Relaxed structures from a DFT study of CF4 adsorbed on fluorinated monoclinic HfO2(-111), with 18.3 F per nm²

They can include metastable forms and reference structures, such as a clean host or a free molecule. Learned potentials proposed many of the starting structures, and made any amorphous part.

A slab (CF52Hf36O48), relaxed in r2SCAN+rVV10 with the first 48 atoms held:
137
Lattice="11.8704 0 0 -4.9449 11.0328 0 0 0 28" pbc="T T F"
F 9.338 1.95 5.002
F 3.736 5.632 5
F -1.868 9.308 5
F 6.496 1.331 5.55
F 0.893 5.012 5.549
F 7.156 8.689 5.55
F 2.478 2.905 5.79
F 8.741 6.584 5.793
F 3.136 10.257 5.793
F -0.059 2.375 5.91
F 6.208 6.051 5.912
F 0.603 9.726 5.913
F 7.902 3.656 6.112
F 2.297 7.333 6.113
F -3.308 11.009 6.113
F 10.588 0.273 6.436
F 4.982 3.952 6.436
F -0.624 7.63 6.437
O 4.238 0.622 6.831
Hf 9.644 2.478 6.787
O -1.368 4.301 6.831
Hf 4.039 6.155 6.787
O 4.898 7.978 6.832
Hf -1.566 9.832 6.787
Hf 6.326 0.195 7.047
Hf 0.721 3.875 7.045
Hf 6.986 7.552 7.046
Hf 3.796 2.488 7.232
Hf -1.809 6.166 7.234
Hf 4.457 9.844 7.234
F 8.348 0.873 7.5
F 2.743 4.551 7.499
F -2.862 8.229 7.502
Hf 0.484 0.349 7.714
Hf 6.749 4.027 7.713
Hf 1.143 7.705 7.713
F 1.806 2.053 7.871
O 5.873 2.157 7.941
F 8.072 5.729 7.873
O 0.267 5.835 7.941
F 2.467 9.407 7.875
O 6.533 9.512 7.942
O -0.677 2.062 8.205
O 5.588 5.74 8.205
O -0.017 9.419 8.206
O 8.494 3.226 8.455
O 2.889 6.904 8.455
O -2.716 10.583 8.455
O 3.811 2.913 9.173
O -1.794 6.591 9.171
O 4.472 10.27 9.171
O 6.6 0.202 9.48
O 0.998 3.88 9.482
O 7.26 7.556 9.477
O 0.212 0.252 9.816
O 6.476 3.929 9.816
O 0.872 7.605 9.815
Hf 5.504 1.972 10.09
Hf -0.103 5.65 10.09
Hf 6.163 9.327 10.088
O 4.211 0.42 10.274
Hf -0.291 2.312 10.297
O -1.394 4.097 10.266
Hf 5.973 5.989 10.297
O 4.87 7.774 10.267
Hf 0.368 9.666 10.298
O 9.633 1.685 10.538
Hf 8.53 3.47 10.514
O 4.026 5.361 10.537
Hf 2.925 7.148 10.512
O -1.58 9.039 10.531
Hf -2.681 10.823 10.512
Hf 8.344 0.131 10.716
Hf 2.739 3.807 10.72
Hf -2.868 7.487 10.714
O 1.764 1.85 10.989
O 8.025 5.531 10.987
O 2.42 9.206 10.988
O 7.247 1.903 11.33
O 1.639 5.579 11.338
O -3.969 9.257 11.329
O 4.432 2.865 11.647
O -1.175 6.544 11.636
O 5.091 10.216 11.637
O -0.256 2.56 12.35
O 6.003 6.237 12.352
O 0.393 9.899 12.353
O 2.643 0.034 12.605
O 8.919 3.731 12.606
O 3.31 7.401 12.606
F 0.167 0.052 12.937
O 2.371 3.618 12.865
F 6.438 3.739 12.92
O -3.239 7.303 12.856
F 0.831 7.404 12.94
O 3.027 10.972 12.854
Hf 1.491 1.755 13.084
Hf 7.758 5.439 13.084
Hf 2.149 9.112 13.087
F 5.507 1.203 13.302
F -0.116 4.903 13.312
F 6.156 8.573 13.318
Hf 4.459 3.284 13.582
Hf -1.165 6.966 13.575
Hf 5.103 10.636 13.574
Hf 1.915 5.58 13.746
Hf 7.527 1.898 13.763
Hf -3.689 9.261 13.761
O 9.62 1.475 13.954
Hf -1.406 3.304 14.037
O 4.003 5.15 13.969
Hf 4.854 6.977 14.035
O -1.603 8.835 13.972
Hf -0.75 10.659 14.034
F 3.273 1.804 14.345
F -2.358 5.511 14.38
F 3.91 9.177 14.378
F 0.338 2.12 14.688
F 6.601 5.793 14.691
F 0.997 9.487 14.693
F 8.342 3.379 14.911
F 2.706 7.06 14.905
F -2.897 10.75 14.91
F 5.847 2.836 14.978
F 0.153 6.561 15.018
F 6.434 10.224 15.014
F 7.39 0.736 15.25
F 1.7 4.448 15.242
F 8.017 8.114 15.253
F 4.512 0.168 15.819
F -1.083 3.83 15.82
F 5.169 7.498 15.82
F 3.849 3.437 16.589
F 2.192 2.075 16.917
C 3.033 2.899 17.513
F 2.373 3.867 18.111
F 3.765 2.24 18.387

A slab (CF52Hf36O48), relaxed in r2SCAN+rVV10 with the first 48 atoms held:
137
Lattice="11.8704 0 0 -4.9449 11.0328 0 0 0 28" pbc="T T F"
F 9.338 1.95 5.002
F 3.736 5.632 5
F -1.868 9.308 5
F 6.496 1.331 5.55
F 0.893 5.012 5.549
F 7.156 8.689 5.55
F 2.478 2.905 5.79
F 8.741 6.584 5.793
F 3.136 10.257 5.793
F -0.059 2.375 5.91
F 6.208 6.051 5.912
F 0.603 9.726 5.913
F 7.902 3.656 6.112
F 2.297 7.333 6.113
F -3.308 11.009 6.113
F 10.588 0.273 6.436
F 4.982 3.952 6.436
F -0.624 7.63 6.437
O 4.238 0.622 6.831
Hf 9.644 2.478 6.787
O -1.368 4.301 6.831
Hf 4.039 6.155 6.787
O 4.898 7.978 6.832
Hf -1.566 9.832 6.787
Hf 6.326 0.195 7.047
Hf 0.721 3.875 7.045
Hf 6.986 7.552 7.046
Hf 3.796 2.488 7.232
Hf -1.809 6.166 7.234
Hf 4.457 9.844 7.234
F 8.348 0.873 7.5
F 2.743 4.551 7.499
F -2.862 8.229 7.502
Hf 0.484 0.349 7.714
Hf 6.749 4.027 7.713
Hf 1.143 7.705 7.713
F 1.806 2.053 7.871
O 5.873 2.157 7.941
F 8.072 5.729 7.873
O 0.267 5.835 7.941
F 2.467 9.407 7.875
O 6.533 9.512 7.942
O -0.677 2.062 8.205
O 5.588 5.74 8.205
O -0.017 9.419 8.206
O 8.494 3.226 8.455
O 2.889 6.904 8.455
O -2.716 10.583 8.455
O 3.811 2.913 9.173
O -1.794 6.59 9.172
O 4.472 10.27 9.171
O 6.6 0.203 9.479
O 0.998 3.88 9.481
O 7.26 7.555 9.478
O 0.211 0.252 9.816
O 6.476 3.929 9.816
O 0.872 7.606 9.815
Hf 5.503 1.972 10.09
Hf -0.102 5.65 10.09
Hf 6.163 9.326 10.088
O 4.211 0.42 10.273
Hf -0.292 2.312 10.297
O -1.394 4.097 10.267
Hf 5.973 5.988 10.298
O 4.87 7.774 10.267
Hf 0.367 9.666 10.297
O 9.633 1.685 10.537
Hf 8.53 3.471 10.514
O 4.026 5.361 10.537
Hf 2.925 7.147 10.513
O -1.579 9.038 10.532
Hf -2.681 10.823 10.513
Hf 8.344 0.132 10.715
Hf 2.739 3.807 10.72
Hf -2.868 7.486 10.716
O 1.763 1.85 10.988
O 8.026 5.529 10.988
O 2.421 9.207 10.987
O 7.245 1.904 11.33
O 1.64 5.579 11.335
O -3.968 9.256 11.329
O 4.431 2.863 11.645
O -1.173 6.543 11.637
O 5.09 10.217 11.637
O -0.259 2.557 12.351
O 6.004 6.236 12.353
O 0.395 9.903 12.352
O 2.642 0.033 12.605
O 8.916 3.727 12.607
O 3.311 7.404 12.608
F 0.167 0.051 12.937
O 2.368 3.617 12.865
F 6.436 3.735 12.928
O -3.238 7.301 12.857
F 0.834 7.405 12.941
O 3.027 10.977 12.854
Hf 1.49 1.753 13.083
Hf 7.757 5.437 13.086
Hf 2.151 9.115 13.084
F 5.505 1.209 13.31
F -0.111 4.9 13.315
F 6.156 8.573 13.316
Hf 4.451 3.28 13.582
Hf -1.161 6.964 13.576
Hf 5.103 10.637 13.575
Hf 7.527 1.901 13.762
Hf 1.919 5.579 13.754
Hf -3.689 9.258 13.763
O 9.618 1.476 13.96
Hf -1.406 3.303 14.037
O 4.006 5.148 13.96
Hf 4.856 6.976 14.038
O -1.601 8.832 13.973
Hf -0.749 10.656 14.034
F 3.263 1.801 14.35
F -2.355 5.508 14.379
F 3.906 9.184 14.378
F 0.344 2.126 14.692
F 6.602 5.796 14.693
F 1.001 9.482 14.691
F 8.334 3.384 14.912
F 2.723 7.053 14.915
F -2.896 10.744 14.911
F 5.825 2.851 14.993
F 0.163 6.558 15.017
F 6.436 10.222 15.013
F 7.38 0.747 15.252
F 1.722 4.451 15.252
F 8.019 8.11 15.254
F 4.518 0.157 15.817
F -1.089 3.829 15.821
F 5.19 7.531 15.809
F 3.68 3.107 16.652
F 4.843 4.903 16.964
C 4.394 3.798 17.548
F 5.407 3.066 17.957
F 3.619 4.116 18.563
